Relaxed structures: Fm-3m Ir(100) on Fm-3m PaAs(100)

5 cells of Ir(100) on 2 of PaAs(100), with [031] along [001]; the film is strained by −4.8% and −4.8% in the plane and +3.5% along its normal. The learned potential PET-MAD placed the film on the substrate, for up to three pairs of terminations. DFT then relaxed up to 6 Å on each side of the interface, with the rest of the substrate held and the rest of the film rigid, and the same atoms of each slab alone.

The interface (As8Ir35Pa8), relaxed in r2SCAN+rVV10:
51
Lattice="4.0782 4.0782 0 -4.0782 4.0782 0 0 0 36" pbc="T T F"
As 0.005 4.049 6.54
As 0.005 8.127 6.54
Pa -2.029 6.095 6.91
Pa 2.049 6.095 6.91
Pa -4.067 4.078 9.54
Pa 0.011 4.078 9.54
As -2.033 2.04 9.649
As -2.033 6.118 9.649
As -4.073 4.082 12.424
As 0.006 4.082 12.444
Pa -2.034 2.043 12.492
Pa -2.034 6.121 12.492
Pa 0.002 0.007 15.318
As -2.039 2.044 15.362
As 2.04 2.046 15.362
Pa -0.001 4.084 15.382
Ir 0.787 2.434 17.597
Ir -1.656 3.295 17.597
Ir 1.648 4.877 17.599
Ir -0.795 5.737 17.599
Ir -0.004 0.008 17.867
Ir -0.004 4.086 19.624
Ir -0.811 1.67 19.69
Ir 2.412 3.279 19.689
Ir -2.42 4.893 19.689
Ir 0.803 6.502 19.689
Ir -0.004 0.008 21.643
Ir 0.81 2.456 21.664
Ir -1.634 3.272 21.664
Ir 1.626 4.9 21.664
Ir -0.818 5.716 21.664
Ir -0.82 1.639 23.665
Ir 2.443 3.27 23.665
Ir -0.004 4.086 23.665
Ir -2.451 4.902 23.665
Ir 0.811 6.533 23.665
Ir -0.004 0.006 25.655
Ir 0.812 2.453 25.655
Ir -1.635 3.269 25.655
Ir 1.627 4.9 25.655
Ir -0.82 5.716 25.655
Ir -0.818 1.637 27.637
Ir 2.444 3.268 27.637
Ir -0.003 4.084 27.637
Ir -2.45 4.899 27.637
Ir 0.813 6.531 27.637
Ir -0.001 0.004 29.569
Ir 0.815 2.45 29.569
Ir -1.632 3.266 29.569
Ir 1.63 4.897 29.569
Ir -0.817 5.713 29.569

The strained slab of Fm-3m Ir(100) alone (Ir35), relaxed in r2SCAN+rVV10:
35
Lattice="4.0782 4.0782 0 -4.0782 4.0782 0 0 0 25.6" pbc="T T F"
Ir 0.8 2.461 6.857
Ir -1.647 3.277 6.857
Ir 4.063 4.092 6.857
Ir 1.616 4.908 6.857
Ir -0.831 5.724 6.857
Ir -0.831 1.645 8.8
Ir 2.432 3.277 8.8
Ir -0.015 4.092 8.8
Ir -2.462 4.908 8.8
Ir 0.8 6.539 8.8
Ir 0.8 2.461 10.79
Ir -1.647 3.277 10.79
Ir 4.063 4.092 10.79
Ir 1.616 4.908 10.79
Ir -0.831 5.724 10.79
Ir -0.831 1.646 12.797
Ir 2.432 3.277 12.797
Ir -0.015 4.093 12.797
Ir -2.462 4.908 12.797
Ir 0.8 6.54 12.797
Ir 0.8 2.46 14.786
Ir -1.647 3.276 14.786
Ir 4.063 4.091 14.786
Ir 1.616 4.907 14.786
Ir -0.831 5.722 14.786
Ir -0.83 1.643 16.768
Ir 2.433 3.275 16.768
Ir -0.014 4.09 16.768
Ir -2.461 4.906 16.768
Ir 0.802 6.537 16.768
Ir 0.803 2.457 18.7
Ir -1.643 3.273 18.7
Ir 4.066 4.088 18.7
Ir 1.619 4.904 18.7
Ir -0.828 5.72 18.7
